Relaxed structures from a DFT study of an O vacancy near the interface of amorphous Al2O3 on amorphous In3GaZn2O8

They can include metastable forms and reference structures, such as a clean host or a free molecule. Learned potentials proposed many of the starting structures, and made any amorphous part.

A periodic cell (Al104Ga20In60O315Zn40), relaxed in HSE06:
539
Lattice="11 11 0 -11 11 0 0 0 26.1985" pbc="T T T"
O -3.435 9.458 0.246
O 7.555 9.473 0.217
O 0.36 10.051 0.235
O 0.336 21.062 0.196
In -2.752 3.537 0.392
In -2.749 14.514 0.391
In 2.582 3.741 0.636
O -5.463 7.192 0.613
O 5.558 7.183 0.623
In 2.597 14.74 0.661
Zn -4.056 11.215 0.791
Zn -7.399 11.329 0.762
Zn 3.648 11.294 0.805
Zn 7.017 11.259 0.79
O -1.727 5.161 1.033
Ga -5.249 5.308 1.046
O -1.724 16.148 1.006
Ga -5.262 16.285 1.024
In -1.588 9.093 1.087
O -5.011 14.178 1.122
O 6.003 14.209 1.126
In 3.468 18.467 1.088
O 1.316 18.712 1.132
In -1.606 20.094 1.052
In 3.512 7.492 1.153
O 1.355 7.709 1.166
O 3.867 5.218 1.399
In 0.127 6.016 1.418
O 3.878 16.224 1.414
In 0.123 17.001 1.409
Zn 0.051 2.424 1.614
Zn 0.068 13.418 1.62
O -1.824 2.26 1.713
O -7.738 9.671 1.746
O -1.805 13.255 1.708
O 3.342 9.637 1.845
O -7.709 13.025 1.907
O 3.306 13.031 1.921
Zn -9.674 9.717 1.952
Zn 1.393 9.707 1.992
O 1.064 3.973 2.272
O 1.052 14.986 2.276
O -1.499 7.483 2.404
O -5.132 11.105 2.412
O 5.894 11.18 2.363
O -1.546 18.483 2.361
O 8.825 10.494 2.55
O -2.13 10.492 2.583
O -10.15 11.792 2.569
O 0.874 11.797 2.575
O -4.449 5.68 2.746
Zn -2.51 5.732 2.726
In -5.636 13.096 2.748
O -4.434 16.622 2.709
Zn -2.507 16.716 2.695
In 5.359 13.161 2.765
O -7.112 7.264 3.147
O 4.053 7.18 3.223
Zn 4.07 5.081 3.393
Zn 4.105 16.192 3.424
Zn -2.139 2.703 3.548
Ga -0.659 11.087 3.5
Ga 10.292 11.088 3.474
Ga -8.658 12.533 3.472
Ga 2.356 12.535 3.488
Zn -2.13 13.697 3.538
O 0.615 6.503 3.62
In -6.757 9.428 3.586
O 0.266 9.443 3.644
O 0.532 17.503 3.611
O 0.213 20.438 3.621
In 4.477 9.435 3.677
O -3.839 12.94 3.943
O -1.551 4.484 4.03
O 7.145 12.957 3.971
O -1.58 15.492 4.03
Ga -0.763 7.731 4.116
In -3.745 10.688 4.149
Ga -0.852 18.746 4.077
O -4.877 8.925 4.197
In 7.155 10.699 4.155
O -6.277 14.452 4.154
O 4.737 14.534 4.176
In 0.651 4.433 4.309
Zn 2.379 7.084 4.308
O -7.483 11.335 4.279
O 3.514 11.348 4.303
In 0.632 15.434 4.316
Zn 2.279 18.1 4.28
In 6.33 6.808 4.501
O -0.983 1.456 4.616
In -4.558 6.901 4.583
O -0.967 12.472 4.617
O 2.677 5.239 4.846
O 2.641 16.273 4.837
O 1.754 2.564 4.886
O 1.76 13.59 4.886
O -2.599 18.228 4.908
O -2.442 7.138 4.987
O -8.108 8.695 5.223
O 2.969 8.677 5.242
Zn 1.222 9.485 5.383
Zn 1.123 20.466 5.389
O -2.2 10.167 5.598
O 8.721 10.167 5.563
In -4.721 13.847 5.608
In 6.292 13.907 5.624
O -4.136 5.012 5.686
O -4.19 15.967 5.653
O -0.153 8.106 5.898
O -0.26 19.092 5.868
Zn -6.701 11.499 6.043
O -4.677 11.494 5.986
O 6.323 11.504 6.022
In -2.032 4.971 6.063
Zn 4.302 11.52 6.053
In -2.079 15.912 6.064
O -5.862 6.932 6.242
In 3.096 14.897 6.229
In 3.067 3.87 6.258
O 0.126 4.856 6.29
O 5.253 7.034 6.273
O 0.072 15.854 6.29
Zn 1.12 1.578 6.516
In -1.85 12.034 6.486
In 9.11 12.038 6.474
Zn 1.152 12.595 6.522
O -6.516 13.386 6.612
O 4.502 13.411 6.612
O -2.913 13.934 6.745
O -2.904 2.954 6.75
In -2.118 8.398 6.824
In -2.229 19.383 6.777
O -9.89 10.643 6.868
O 1.151 10.659 6.868
Zn 0.308 17.585 7.045
Zn 0.375 6.579 7.066
In -7.147 8.24 7.102
In 3.887 8.274 7.139
Zn -5.155 5.485 7.31
Zn -5.158 16.483 7.293
O -0.44 2.041 7.479
O -0.417 13.039 7.489
O -1.651 6.41 7.637
O -6.699 10.266 7.585
O 4.295 10.307 7.625
O -1.745 17.404 7.585
O 2.1 2.786 7.772
O 2.108 13.83 7.755
O 1.73 18.757 7.847
O 1.777 7.767 7.873
O -3.833 8.723 7.942
O 7.156 8.768 8.004
In -4.571 10.741 7.987
In 6.416 10.775 8.03
O 4.144 4.73 8.054
O 4.152 15.722 8.077
Ga 0.917 9.472 8.221
Ga 0.896 20.466 8.234
O -2.654 11.549 8.395
O 8.345 11.563 8.398
In -7.008 13.511 8.703
In 3.989 13.54 8.703
O -0.832 9.145 8.791
In -3.241 13.765 8.85
O -0.845 20.154 8.819
O -4.19 4.831 8.913
O -5.058 12.7 8.926
O 5.942 12.729 8.938
In 7.772 13.776 8.85
O -4.211 15.81 8.901
In 0.344 2.987 9.11
In 0.348 14.01 9.106
Zn -2.372 5.589 9.247
O -6.648 7.995 9.189
O 4.364 8.029 9.224
Zn -2.406 16.596 9.235
O -1.578 3.835 9.717
O -1.59 14.845 9.695
Zn 2.241 7.52 9.822
In -4.459 8.119 9.833
O -9.177 9.626 9.83
O 1.809 9.652 9.837
In -7.042 10.063 9.841
Zn 2.232 18.5 9.801
In 6.535 8.158 9.897
In 3.94 10.104 9.869
In 4.779 5.219 10.026
O -7.704 12.021 9.971
O 3.263 12.067 9.984
In 4.782 16.22 10.04
O -4.932 10.14 10.149
O 6.048 10.185 10.201
In -1.753 11.087 10.188
In 9.27 11.075 10.174
O -0.108 1.278 10.321
Ga -0.88 8.065 10.342
O -0.144 12.313 10.338
O 1.77 3.776 10.391
O -2.522 7.196 10.401
O 1.779 14.77 10.39
O -2.528 18.189 10.405
Ga -0.883 19.058 10.355
O 0.492 6.924 10.638
O 0.487 17.907 10.627
Zn -9.451 11.431 10.663
Zn 1.509 11.449 10.662
O -6.43 14.266 10.696
O 4.585 14.272 10.711
Zn -5.075 12.649 10.926
O -3.052 12.682 10.883
Zn 5.946 12.661 10.935
O 7.966 12.674 10.886
O 3.172 6.323 11.044
O 3.173 17.327 11.047
O -5.025 6.519 11.126
O 5.97 6.504 11.13
O -1.187 9.523 11.522
O -1.191 20.514 11.534
Ga -8.057 13.842 11.572
Ga 2.953 13.814 11.564
In 1.373 5.343 11.847
In 1.386 16.334 11.847
In -1.811 2.972 11.893
In -1.804 13.97 11.876
O -7.293 9.53 12.011
O 3.703 9.532 12.017
Zn -3.171 6.424 12.154
Zn -3.168 17.407 12.155
In -6.545 7.481 12.29
In 4.45 7.476 12.29
O 2.082 12.348 12.305
O -8.907 12.364 12.3
O -0.178 3.993 12.439
O -0.181 15 12.428
O -3.065 4.559 12.625
O -3.069 15.545 12.618
O -4.807 8.54 12.743
O 6.201 8.54 12.715
O -5.656 12.216 12.695
O 5.338 12.224 12.695
O 2.88 4.162 12.846
Zn -5.501 10.329 12.81
Zn 5.508 10.334 12.786
O 2.881 15.139 12.842
O -0.977 1.419 13.314
Ga -1.1 8.978 13.308
O -0.986 12.417 13.311
Ga -1.103 19.972 13.314
O -2.328 7.598 13.507
O -2.333 18.589 13.511
Ga 0.842 1.46 13.603
Ga 0.833 12.456 13.606
O 0.605 8.402 13.747
In -8.552 9.441 13.66
In 2.45 9.455 13.667
O 0.602 19.395 13.749
O 0.846 5.693 13.993
O 3.393 7.532 14.013
O 0.854 16.687 13.994
O 3.389 18.522 14.011
Al -0.056 4.225 14.164
Ga -5.103 13.032 14.217
Ga 5.896 13.039 14.215
Al -0.061 15.227 14.153
Al -3.494 4.217 14.3
O -5.333 14.875 14.255
O 5.668 14.882 14.261
Al -3.493 15.212 14.296
Zn 3.839 4.472 14.386
Zn 3.834 15.474 14.38
O -3.299 13.415 14.469
O 7.703 13.417 14.457
In -3.893 8.516 14.607
In 7.1 8.511 14.597
O -9.643 10.97 14.561
O 1.348 10.974 14.574
O 0.941 2.899 14.744
O -4.648 10.469 14.692
O 6.342 10.459 14.683
O 0.932 13.901 14.738
O -1.585 9.945 14.831
O 9.414 9.945 14.832
Al 0.729 7.1 14.95
O -1.568 15.496 15.039
Al 0.729 18.094 14.952
O -1.561 4.489 15.06
In -1.862 12.088 15.217
In 9.143 12.09 15.215
O -3.728 5.696 15.375
O -3.734 16.693 15.37
O -7.951 9.377 15.726
O 3.046 9.382 15.733
O 4.041 5.772 15.917
O -0.811 7.264 15.864
Al -7.377 7.629 15.858
Al 3.623 7.633 15.86
O -5.751 12.574 15.943
O 5.248 12.575 15.938
O 4.041 16.77 15.917
O -0.813 18.259 15.864
Al -2.038 5.971 15.964
O -5.39 7.68 15.957
O 5.609 7.681 15.954
Al -2.041 16.967 15.957
O 1.906 6.875 16.211
O 1.905 17.872 16.214
O 3.011 3.532 16.291
Al -1.245 8.972 16.309
Al -9.182 10.533 16.266
Al 1.814 10.537 16.276
Al -4.849 11.069 16.311
Al 6.147 11.066 16.301
O 3.008 14.53 16.287
Al -1.246 19.969 16.308
Al -5.243 5.858 16.407
Al 5.757 5.858 16.407
Al 1.223 2.651 16.507
Al 1.216 13.653 16.496
O -2.933 8.483 16.626
O 8.064 8.485 16.622
O -0.615 2.076 16.685
Al 2.372 5.198 16.707
O -0.62 13.077 16.681
Al 2.372 16.194 16.709
O -3.168 11.414 16.802
O 7.826 11.418 16.79
O 0.277 9.731 16.944
O -8.951 12.15 16.886
O 2.04 12.156 16.894
O 0.281 20.728 16.934
O 0.648 4.325 17.043
Al -6.459 13.874 16.965
Al 4.539 13.875 16.961
O 0.647 15.318 17.05
O -5.269 15.188 17.236
O 5.731 15.189 17.236
Al -1.223 3.597 17.39
O -5.509 9.851 17.403
O 5.489 9.854 17.401
Al -1.225 14.588 17.403
O -2.109 5.18 17.549
Al -4.473 8.281 17.498
Al 6.527 8.282 17.495
O -2.112 16.171 17.54
O -2.96 13.9 17.84
O 8.041 13.906 17.829
O -7.165 7.76 17.868
O 3.834 7.764 17.867
O -4.386 6.418 17.972
O -4.386 17.419 17.971
Al -3.737 4.475 18.119
Al -3.738 15.471 18.119
O -8.416 10.272 18.22
O 2.58 10.278 18.223
Al -6.924 9.413 18.345
Al 4.072 9.417 18.344
Al 7.911 12.25 18.343
Al -3.084 12.245 18.355
O 2.536 5.321 18.458
O -6.798 13.044 18.462
O 4.199 13.048 18.458
O 2.536 16.317 18.461
Al 0.824 9.641 18.682
Al -8.461 12.149 18.715
Al 2.537 12.155 18.72
Al 0.826 20.638 18.672
O 1.426 2.592 18.81
O 1.424 13.591 18.833
Al 2.692 6.98 18.958
Al 2.692 17.977 18.957
Al 1.092 4.391 19.085
Al 1.092 15.388 19.089
O -0.8 3.518 19.184
O 1.316 8.024 19.171
O 6.799 8.561 19.249
O -4.534 11.63 19.169
O 6.462 11.637 19.162
O -0.803 14.513 19.192
O 1.314 19.02 19.166
O -4.197 8.56 19.252
O -0.854 9.119 19.289
O -0.856 20.116 19.275
O -1.673 11.912 19.377
O 9.324 11.911 19.359
Al -0.117 1.875 19.536
O 0.032 5.781 19.455
O 0.028 16.777 19.452
O -10.224 11.226 19.56
O 0.774 11.223 19.58
Al -0.115 12.875 19.56
Al -3.801 6.832 19.698
Al -3.804 17.833 19.697
O -3.513 4.775 19.874
Al -1.576 5.069 19.949
Al -0.348 7.465 19.919
O -3.516 15.775 19.873
Al -0.35 18.463 19.911
O -2.088 6.837 20.035
Al -5.93 12.573 19.974
Al 5.068 12.58 19.969
Al -1.578 16.067 19.953
O -2.091 17.835 20.032
O -6.486 9.392 20.138
O 4.51 9.398 20.138
Al -4.634 10.022 20.29
Al 6.359 10.027 20.281
Al -1.519 10.386 20.275
Al 9.471 10.384 20.257
O -7.659 11.911 20.403
O 3.34 11.919 20.405
O 3.417 6.809 20.553
O 3.415 17.809 20.554
O 1.825 4.34 20.906
O -5.085 6.424 20.877
O 5.918 6.426 20.883
O 1.821 15.342 20.916
O -5.095 13.867 20.973
O 5.897 13.873 20.971
O -3.036 10.236 21.063
O 7.957 10.242 21.052
O 0.433 1.926 21.274
Al -6.189 7.803 21.293
Al 4.807 7.804 21.297
O 0.436 12.922 21.297
Al -4.875 15.669 21.326
Al 6.12 15.672 21.327
O -5.442 11.401 21.385
O 5.556 11.408 21.379
O -8.937 9.849 21.549
Al -7.222 10.513 21.476
Al 3.782 10.525 21.478
Al -10.061 11.213 21.461
Al 0.946 11.21 21.482
O -1.178 4.666 21.63
Al 2.928 5.525 21.648
O 0.138 7.457 21.632
O 2.073 9.849 21.564
O -1.175 15.656 21.629
O 0.134 18.452 21.624
O 10.394 10.434 21.736
Al 2.926 16.528 21.652
O -0.6 10.434 21.759
O -4.849 8.827 21.96
O 6.143 8.835 21.956
Al 1.357 3.122 22.088
Al 1.364 14.121 22.101
O 4.346 4.601 22.215
O 4.341 15.603 22.22
Al -4.496 12.707 22.303
Al 6.494 12.715 22.302
Al 1.687 8.174 22.401
Al 1.681 19.178 22.387
Al 0.092 5.778 22.522
Al 0.092 16.774 22.517
O -7.395 8.291 22.582
O 3.605 8.273 22.596
Al -3.456 9.598 22.649
Al 7.534 9.61 22.64
O -2.839 13.312 22.699
O 8.154 13.321 22.686
O -3.835 4.88 22.834
O 1.865 6.321 22.808
O -3.833 15.869 22.835
O 1.864 17.33 22.808
Al -2.194 4.128 22.978
O -8.256 13.434 23.008
O 2.745 13.431 23.031
Al -2.184 15.127 22.988
O 0.615 4.063 23.332
O -7.038 10.934 23.285
O 3.97 10.937 23.287
O 0.618 15.068 23.339
Al -0.564 10.007 23.448
O -10.003 11.437 23.428
Al -0.578 21.012 23.425
O -2.039 8.916 23.473
O 1.012 11.426 23.457
Al -6.87 14.411 23.51
Al 4.13 14.419 23.521
O -2.052 19.919 23.454
O -3.985 11.098 23.556
O 7.011 11.108 23.552
O -5.431 13.392 23.685
O 5.575 13.41 23.687
O -1.223 16.9 23.747
O -1.208 5.904 23.764
O 0.731 8.815 23.877
Al -8.369 11.874 23.872
Al 2.646 11.869 23.903
O 0.72 19.826 23.853
O 4.976 6.44 24.11
O -6.018 6.456 24.09
Al -4.47 5.785 24.238
Al -6.886 7.92 24.21
Al 4.111 7.907 24.227
Al 8.536 12.532 24.248
Al -4.475 16.771 24.236
Al -5.604 10.812 24.326
Al 5.399 10.808 24.336
Al -2.452 12.519 24.26
Al -1.772 7.398 24.421
Al -1.788 18.396 24.395
O -1.673 3.373 24.598
O -1.175 11.323 24.584
O 9.812 11.333 24.557
O -1.658 14.361 24.606
O -3.471 7.139 24.835
O -5.641 9.113 24.807
O 5.358 9.105 24.803
O -3.478 18.129 24.828
Al 0.06 3.838 24.964
Al 0.078 14.821 24.974
Al 0.515 0.6 25.347
O -7.001 14.383 25.293
O 4.004 14.393 25.304
O 2.787 19.057 25.343
O 2.808 8.06 25.381
Al 0.538 11.581 25.378
O -8.668 11.617 25.545
O -4.398 4.661 25.596
Al 1.012 8.408 25.643
O 2.359 11.585 25.579
O -3.549 12.785 25.641
O 7.454 12.802 25.639
Al -5.329 13.564 25.582
Al 5.667 13.566 25.59
O -4.407 15.632 25.587
Al 0.986 19.411 25.612
O -0.75 7.774 25.803
Al -4.483 8.224 25.816
Al 6.517 8.221 25.809
O -5.825 11.753 25.819
O 5.175 11.763 25.812
O -0.768 18.782 25.769
O 0.43 2.317 25.854
O 0.459 13.304 25.861
O 1.015 4.924 25.973
O 1.033 15.915 25.975
